Relaxed crystal structures

TmTe5 (Cmcm), relaxed in vdW-DF-cx:
{"group": "Cmcm", "cell": {"a": 3.883, "b": 15.307, "c": 13.675}, "sites": [["Tm", "4c", 0, 0.1843, 0.25], ["Te", "4c", 0, 0.8384, 0.25], ["Te", "8f", 0, 0.2943, 0.0639], ["Te", "8f", 0, 0.4424, 0.6488]]}

HfSb (Cmcm), relaxed in vdW-DF-cx:
{"group": "Cmcm", "cell": {"a": 3.724, "b": 10.351, "c": 13.915}, "sites": [["Hf", "4c", 0, 0.1111, 0.25], ["Hf", "8f", 0, 0.4285, 0.1088], ["Sb", "4c", 0, 0.824, 0.25], ["Sb", "8f", 0, 0.1426, 0.0494]]}

ZrBi (Cmcm), relaxed in vdW-DF-cx:
{"group": "Cmcm", "cell": {"a": 3.82, "b": 10.755, "c": 14.383}, "sites": [["Zr", "4c", 0, 0.1073, 0.25], ["Zr", "8f", 0, 0.4285, 0.1099], ["Bi", "4c", 0, 0.8216, 0.25], ["Bi", "8f", 0, 0.1417, 0.0499]]}

ZrBi (Cmcm), relaxed in r2SCAN+D4:
{"group": "Cmcm", "cell": {"a": 3.878, "b": 10.807, "c": 14.424}, "sites": [["Zr", "4c", 0, 0.1125, 0.25], ["Zr", "8f", 0, 0.4289, 0.1091], ["Bi", "4c", 0, 0.8261, 0.25], ["Bi", "8f", 0, 0.1413, 0.0499]]}

TiTe5 (Cmcm), relaxed in vdW-DF-cx:
{"group": "Cmcm", "cell": {"a": 3.839, "b": 14.067, "c": 13.631}, "sites": [["Ti", "4c", 0, 0.1901, 0.25], ["Te", "4c", 0, 0.8423, 0.25], ["Te", "8f", 0, 0.2949, 0.0688], ["Te", "8f", 0, 0.4222, 0.6489]]}

ZrSb (Cmcm), relaxed in vdW-DF-cx:
{"group": "Cmcm", "cell": {"a": 3.769, "b": 10.423, "c": 14.072}, "sites": [["Zr", "4c", 0, 0.118, 0.25], ["Zr", "8f", 0, 0.4283, 0.1085], ["Sb", "4c", 0, 0.8298, 0.25], ["Sb", "8f", 0, 0.1426, 0.0491]]}

HfBi (Cmcm), relaxed in vdW-DF-cx:
{"group": "Cmcm", "cell": {"a": 3.76, "b": 10.739, "c": 14.26}, "sites": [["Hf", "4c", 0, 0.0954, 0.25], ["Hf", "8f", 0, 0.4279, 0.1109], ["Bi", "4c", 0, 0.8119, 0.25], ["Bi", "8f", 0, 0.1413, 0.0503]]}

NbTe5 (Cmcm), relaxed in vdW-DF-cx:
{"group": "Cmcm", "cell": {"a": 3.732, "b": 13.832, "c": 13.94}, "sites": [["Nb", "4c", 0, 0.1995, 0.25], ["Te", "4c", 0, 0.8559, 0.25], ["Te", "8f", 0, 0.3035, 0.0667], ["Te", "8f", 0, 0.4177, 0.6473]]}

TaTe5 (Cmcm), relaxed in vdW-DF-cx:
{"group": "Cmcm", "cell": {"a": 3.726, "b": 13.687, "c": 14.008}, "sites": [["Ta", "4c", 0, 0.1946, 0.25], ["Te", "4c", 0, 0.8533, 0.25], ["Te", "8f", 0, 0.3033, 0.0674], ["Te", "8f", 0, 0.4185, 0.6445]]}

HfTe5 (Cmcm), relaxed in vdW-DF-cx:
{"group": "Cmcm", "cell": {"a": 3.955, "b": 14.434, "c": 13.656}, "sites": [["Hf", "4c", 0, 0.1862, 0.25], ["Te", "4c", 0, 0.8397, 0.25], ["Te", "8f", 0, 0.2927, 0.0659], ["Te", "8f", 0, 0.428, 0.6476]]}
